Hexagonal FrScTe2 from first principles

This crystal was built from FrScSe2 (P63/mmc; itself a constructed crystal) by replacing Se by Te.

We optimised the atoms and lattice with plane-wave r2SCAN in our DFT code, keeping the symmetry. We then ran AM05+SOC (VASP) on the result. For comparison we relaxed it with the hybrid HSE06 (VASP) and PBEsol (our DFT code).

Computing times, on virtual CPUs of a shared AMD EPYC server
Method | k-points | One run
r2SCAN (our DFT code) | 7×7×2 | 42 s on 1 CPU
PBEsol (our DFT code) | 7×7×2 | 36 s on 1 CPU
AM05+SOC (VASP) | 7×7×2 | not given
r2SCAN+D3(BJ) (our DFT code) | 7×7×2 | 49 s on 1 CPU
DD-PBE0 (VASP) | 4×4×1 | not given
HSE06 (VASP) | 4×4×1 | not given
One run is the wall time to compute the 8-atom cell from scratch, at fixed geometry with those k-points, plus any analysis of its bands, orbitals and charges, which differs between methods. One run of DD-PBE0 (VASP) leaves out the run for its permittivity. Semilocal runs correct the energies, forces and stresses of HSE06 (VASP) for a coarse k-mesh, and a single run's time leaves them out.

The HSE06 k-mesh is coarse, which can put its gap about 0.05 eV off.

Property | r2SCAN | HSE06 | PBEsol | AM05+SOC
Band gap (eV) | 1.21 | 1.65 | 0.72 | 0.56
Formation energy (eV/atom) | −1.440 | −1.393 | −1.203 | n/a
Volume per atom (Å³) | 37.05 | 36.76 | 35.15 | n/a
Mean static permittivity | 14.4 | n/a | n/a | n/a
Bulk modulus (GPa) | n/a | 31 | 32 | n/a
Harmonic-mean electron mass (m_e) | 0.600 | 0.514 | 0.516 | 0.586
Harmonic-mean hole mass (m_e) | 0.38 | 0.37 | 0.33 | 0.29
Mean electronic permittivity | 7.12 | n/a | n/a | n/a
Shear modulus (GPa) | n/a | 18 | 18 | n/a
Debye temperature from elasticity (K) | n/a | 174 | 174 | n/a
Highest TO phonon at Γ (cm⁻¹) | 240 | 246 | 239 | n/a

In r2SCAN the gap is indirect; the valence edge is mainly Te p; the conduction edge is mainly Sc d.

At 0 K, r2SCAN finds no imaginary vibration at the zone centre.

The crystal is hexagonal (P63/mmc). Its primitive cell in POSCAR format:
FrScTe2
1.0
4.3635 0 0
-2.1818 3.7789 0
0 0 17.9768
Sc Te Fr
2 4 2
Direct
0 0 0
0 0 0.5
0.3333 0.6667 0.5885
0.6667 0.3333 0.4115
0.6667 0.3333 0.0885
0.3333 0.6667 0.9115
0.3333 0.6667 0.25
0.6667 0.3333 0.75

Sc has 6 Te at 2.98 Å.